Relaxed structures: Cu(111) on YVO4(110) (zircon structure)

The metal film is strained to fit the substrate, and the learned potential PET-MAD placed it. DFT then relaxed the substrate's upper half and the film's two nearest planes, with the rest of the film rigid.

The substrate's slab alone (48 O, 12 V and 12 Y atoms), relaxed in r2SCAN+rVV10:
72
Lattice="3.321 5.3203 0 -14.4454 5.3203 0 0 0 28.7113" pbc="T T F"
O -2.943 1.452 5.5
O -5.583 3.871 5.501
O 0.339 3.871 5.501
O -11.466 6.772 5.5
O -5.544 6.772 5.5
O -8.185 9.192 5.501
V -11.487 5.322 6.372
V -5.565 5.322 6.372
V 0.357 5.322 6.372
Y -7.224 2.661 6.578
Y -1.302 2.661 6.578
Y -9.826 7.981 6.578
O -12.914 4.96 7.323
O -6.992 4.96 7.323
O -1.069 4.96 7.323
O -10.063 5.684 7.325
O -4.141 5.684 7.325
O 1.782 5.684 7.325
O -5.649 2.24 8.087
O 0.273 2.24 8.087
O -2.879 3.082 8.085
O -8.25 7.56 8.087
O -11.402 8.402 8.085
O -5.48 8.402 8.085
Y -0.002 0 8.95
Y -8.525 5.321 8.95
Y -2.603 5.321 8.95
V -4.263 2.66 9
V 1.659 2.66 9
V -6.864 7.981 9
O -10.393 4.075 9.915
O -4.471 4.075 9.915
O 1.451 4.075 9.915
O -12.576 6.565 9.915
O -6.654 6.565 9.915
O -0.731 6.565 9.915
O -1.091 1.245 10.573
O -7.432 4.075 10.573
O -1.51 4.075 10.573
O -9.614 6.565 10.573
O -3.692 6.565 10.573
O -10.033 9.396 10.573
V -7.224 2.66 11.488
V -1.302 2.66 11.488
Y -11.487 5.32 11.537
Y -5.565 5.32 11.537
Y 0.357 5.32 11.537
V -9.825 7.98 11.488
O -2.688 2.24 12.401
O -5.84 3.082 12.403
O 0.082 3.082 12.403
O -11.211 7.56 12.401
O -5.289 7.56 12.401
O -8.441 8.402 12.403
O -9.954 4.96 13.165
O -4.032 4.96 13.165
O 1.89 4.96 13.165
O -13.027 5.684 13.157
O -7.105 5.684 13.157
O -1.183 5.684 13.157
Y -4.263 2.661 13.909
Y 1.659 2.661 13.909
Y -6.865 7.981 13.909
V -0.003 0.001 14.114
V -8.526 5.322 14.114
V -2.604 5.322 14.114
O 0.021 1.45 14.987
O -8.543 3.872 14.984
O -2.621 3.872 14.984
O -8.502 6.77 14.987
O -2.58 6.77 14.987
O -11.144 9.192 14.984

The strained film alone (72 Cu atoms), relaxed in r2SCAN+rVV10:
72
Lattice="3.321 5.3203 0 -14.4454 5.3203 0 0 0 28.7113" pbc="T T F"
Cu -3.537 1.802 17.233
Cu -1.194 2.393 17.233
Cu -7.734 2.984 17.233
Cu 1.149 2.984 17.233
Cu -5.391 3.575 17.233
Cu -3.048 4.167 17.233
Cu -9.588 4.758 17.233
Cu -0.705 4.758 17.233
Cu -7.245 5.349 17.233
Cu 1.638 5.349 17.233
Cu -13.785 5.94 17.233
Cu -4.902 5.94 17.233
Cu -11.442 6.531 17.233
Cu -2.559 6.531 17.233
Cu -9.099 7.122 17.233
Cu -6.756 7.713 17.233
Cu -10.953 8.896 17.233
Cu -8.61 9.487 17.233
Cu -0.651 1.107 19.31
Cu -4.849 2.29 19.31
Cu -2.505 2.881 19.31
Cu -9.046 3.472 19.31
Cu -0.162 3.472 19.31
Cu -6.703 4.063 19.31
Cu 2.181 4.063 19.31
Cu -4.36 4.654 19.31
Cu -10.9 5.245 19.31
Cu -2.017 5.245 19.31
Cu -8.557 5.837 19.31
Cu 0.327 5.837 19.31
Cu -6.214 6.428 19.31
Cu -12.754 7.019 19.31
Cu -3.871 7.019 19.31
Cu -10.411 7.61 19.31
Cu -8.068 8.201 19.31
Cu -9.922 9.975 19.31
Cu -1.967 1.594 21.39
Cu 0.376 2.185 21.39
Cu -6.164 2.776 21.39
Cu -3.821 3.367 21.39
Cu -10.361 3.959 21.39
Cu -1.478 3.959 21.39
Cu -8.018 4.55 21.39
Cu 0.865 4.55 21.39
Cu -5.675 5.141 21.39
Cu 3.208 5.141 21.39
Cu -12.215 5.732 21.39
Cu -3.332 5.732 21.39
Cu -9.872 6.323 21.39
Cu -0.989 6.323 21.39
Cu -7.529 6.914 21.39
Cu -5.186 7.505 21.39
Cu -11.726 8.097 21.39
Cu -9.383 8.688 21.39
Cu -3.366 1.988 23.446
Cu -1.023 2.579 23.446
Cu -7.563 3.17 23.446
Cu 1.32 3.17 23.446
Cu -5.22 3.761 23.446
Cu -11.76 4.353 23.446
Cu -2.877 4.353 23.446
Cu -9.417 4.944 23.446
Cu -0.534 4.944 23.446
Cu -7.074 5.535 23.446
Cu 1.809 5.535 23.446
Cu -13.614 6.126 23.446
Cu -4.731 6.126 23.446
Cu -11.271 6.717 23.446
Cu -2.388 6.717 23.446
Cu -8.928 7.308 23.446
Cu -6.585 7.899 23.446
Cu -10.782 9.082 23.446
